Relaxed point defects in TiTa3Si2 (P21/m)

Each is one defect in a periodic cell, named by the atoms that it adds and removes. Nearby atoms may have rearranged, and its site needn't be the most stable one. Unless it was free, the lattice is the bulk crystal's, which may come from another functional.

One Ti vacancy (Si16Ta24Ti7), relaxed in r2SCAN:
47
Lattice="6.7406 -6.9165 0.0466 -6.7406 -6.9165 -0.0466 6.7267 0 -8.2876" pbc="T T T"
Ta 7.682 -9.496 -7.773
Ta 0.934 -6.064 -7.763
Ta 7.685 -6.08 -7.77
Ta 7.674 -2.596 -7.725
Si 5.047 -12.956 -7.131
Si 5.082 -9.527 -7.081
Si 5.08 -6.051 -7.081
Si 5.046 -2.618 -7.134
Ta 3.06 -11.232 -6.902
Ta 3.096 -7.789 -6.902
Ta 9.806 -7.787 -6.87
Ta 3.059 -4.347 -6.898
Ti -0.391 -7.787 -5.64
Ti 6.421 -7.788 -5.557
Ti 6.464 -11.267 -5.537
Ti 6.464 -4.307 -5.546
Si 8.385 -9.507 -5.299
Si 8.386 -6.068 -5.296
Si 1.665 -9.403 -5.23
Si 1.66 -6.202 -5.206
Ta 4.285 -12.97 -4.676
Ta 4.277 -2.608 -4.686
Ta 4.209 -9.454 -4.648
Ta 4.213 -6.116 -4.647
Ta 2.422 -11.278 -3.636
Ta 2.414 -4.301 -3.636
Ta 2.435 -0.871 -3.624
Si -1.657 -7.804 -3.041
Si -1.68 -4.301 -3.045
Si 5.068 -4.343 -3
Si 5.014 -7.786 -2.942
Ti 0.295 -9.542 -2.778
Ta 0.279 -6.029 -2.773
Ti 7.032 -6.072 -2.684
Ti 0.291 -2.58 -2.73
Ta 3.669 -9.547 -1.366
Ta -3.081 -6.07 -1.443
Ta 3.661 -6.035 -1.369
Ta 3.659 -2.59 -1.395
Si 1.705 -7.791 -1.305
Si 1.665 -11.259 -1.182
Si 1.671 -4.313 -1.175
Si 1.663 -0.868 -1.168
Ta -0.942 -11.234 -0.55
Ta -0.929 -7.788 -0.554
Ta -0.94 -4.345 -0.551
Ta 5.79 -7.786 -0.494

One Ta vacancy (Si16Ta23Ti8), relaxed in r2SCAN:
47
Lattice="6.7406 -6.9165 0.0466 -6.7406 -6.9165 -0.0466 6.7267 0 -8.2876" pbc="T T T"
Ta 0.944 -6.052 -7.796
Ta 7.675 -9.497 -7.743
Ta 7.658 -6.052 -7.738
Ta 7.675 -2.607 -7.743
Si 5.07 -12.969 -7.128
Si 5.067 -9.523 -7.115
Si 5.067 -2.581 -7.115
Si 5.021 -6.052 -7.029
Ta 3.074 -11.249 -6.903
Ta 3.07 -7.807 -6.926
Ta 9.815 -7.771 -6.856
Ta 3.07 -4.297 -6.926
Ti 6.442 -11.255 -5.566
Ti -0.299 -7.766 -5.612
Ti 6.442 -7.815 -5.528
Ti 6.442 -4.289 -5.528
Si 1.666 -9.496 -5.294
Si 1.717 -6.052 -5.348
Si 8.383 -6.052 -5.255
Si 8.407 -9.524 -5.248
Ta 4.3 -12.969 -4.673
Ta 4.315 -9.539 -4.661
Ta 4.315 -2.565 -4.661
Ta 2.456 -11.234 -3.611
Ta 2.522 -7.725 -3.647
Ta 2.522 -4.379 -3.647
Ta 2.456 -0.87 -3.611
Si 5.074 -7.649 -3.08
Si 5.074 -4.455 -3.08
Si -1.65 -7.773 -3.003
Si -1.65 -4.331 -3.003
Ti 0.271 -9.533 -2.749
Ti 0.317 -6.052 -2.736
Ti 0.271 -2.571 -2.749
Ti 7.129 -6.052 -2.625
Ta 3.676 -9.492 -1.397
Ta -3.071 -6.052 -1.429
Ta 3.64 -6.052 -1.393
Ta 3.676 -2.612 -1.397
Si 1.694 -11.218 -1.156
Si 1.656 -7.789 -1.209
Si 1.656 -4.315 -1.209
Si 1.694 -0.886 -1.156
Ta -0.939 -11.246 -0.574
Ta -0.946 -7.767 -0.532
Ta 5.802 -7.774 -0.528
Ta -0.946 -4.337 -0.532

One Si vacancy (Si15Ta24Ti8), relaxed in r2SCAN:
47
Lattice="6.7406 -6.9165 0.0466 -6.7406 -6.9165 -0.0466 6.7267 0 -8.2876" pbc="T T T"
Ta 0.917 -6.052 -7.814
Ta 7.657 -9.501 -7.739
Ta 7.64 -6.052 -7.688
Ta 7.657 -2.603 -7.739
Si 5.062 -12.969 -7.116
Si 5.061 -9.492 -7.093
Si 5.061 -2.612 -7.093
Ta 3.074 -11.246 -6.894
Ta 3.063 -7.779 -6.946
Ta 3.063 -4.325 -6.946
Ta 9.815 -7.774 -6.847
Ti -0.296 -7.771 -5.595
Ti 6.444 -11.25 -5.548
Ti 6.52 -7.861 -5.495
Ti 6.52 -4.243 -5.495
Si 1.699 -6.052 -5.363
Si 8.439 -9.555 -5.277
Si 1.699 -9.465 -5.324
Si 8.38 -6.052 -5.237
Ta 4.377 -6.052 -4.832
Ta 4.289 -12.969 -4.669
Ta 4.306 -9.515 -4.661
Ta 4.306 -2.589 -4.661
Ta 2.431 -11.222 -3.62
Ta 2.467 -7.737 -3.62
Ta 2.467 -4.367 -3.62
Ta 2.431 -0.882 -3.62
Si -1.68 -7.781 -2.982
Si 5.081 -7.749 -3.008
Si 5.081 -4.355 -3.008
Si -1.68 -4.323 -2.982
Ti 0.28 -9.495 -2.739
Ti 0.262 -6.052 -2.713
Ti 7.037 -6.052 -2.694
Ti 0.28 -2.608 -2.739
Ta -3.148 -6.052 -1.486
Ta 3.638 -9.495 -1.394
Ta 3.643 -6.052 -1.4
Ta 3.638 -2.609 -1.394
Si 1.637 -11.219 -1.18
Si 1.61 -7.758 -1.168
Si 1.61 -4.346 -1.168
Si 1.637 -0.885 -1.18
Ta -0.969 -11.228 -0.551
Ta 5.771 -7.793 -0.504
Ta -1.032 -7.683 -0.459
Ta -1.032 -4.421 -0.459
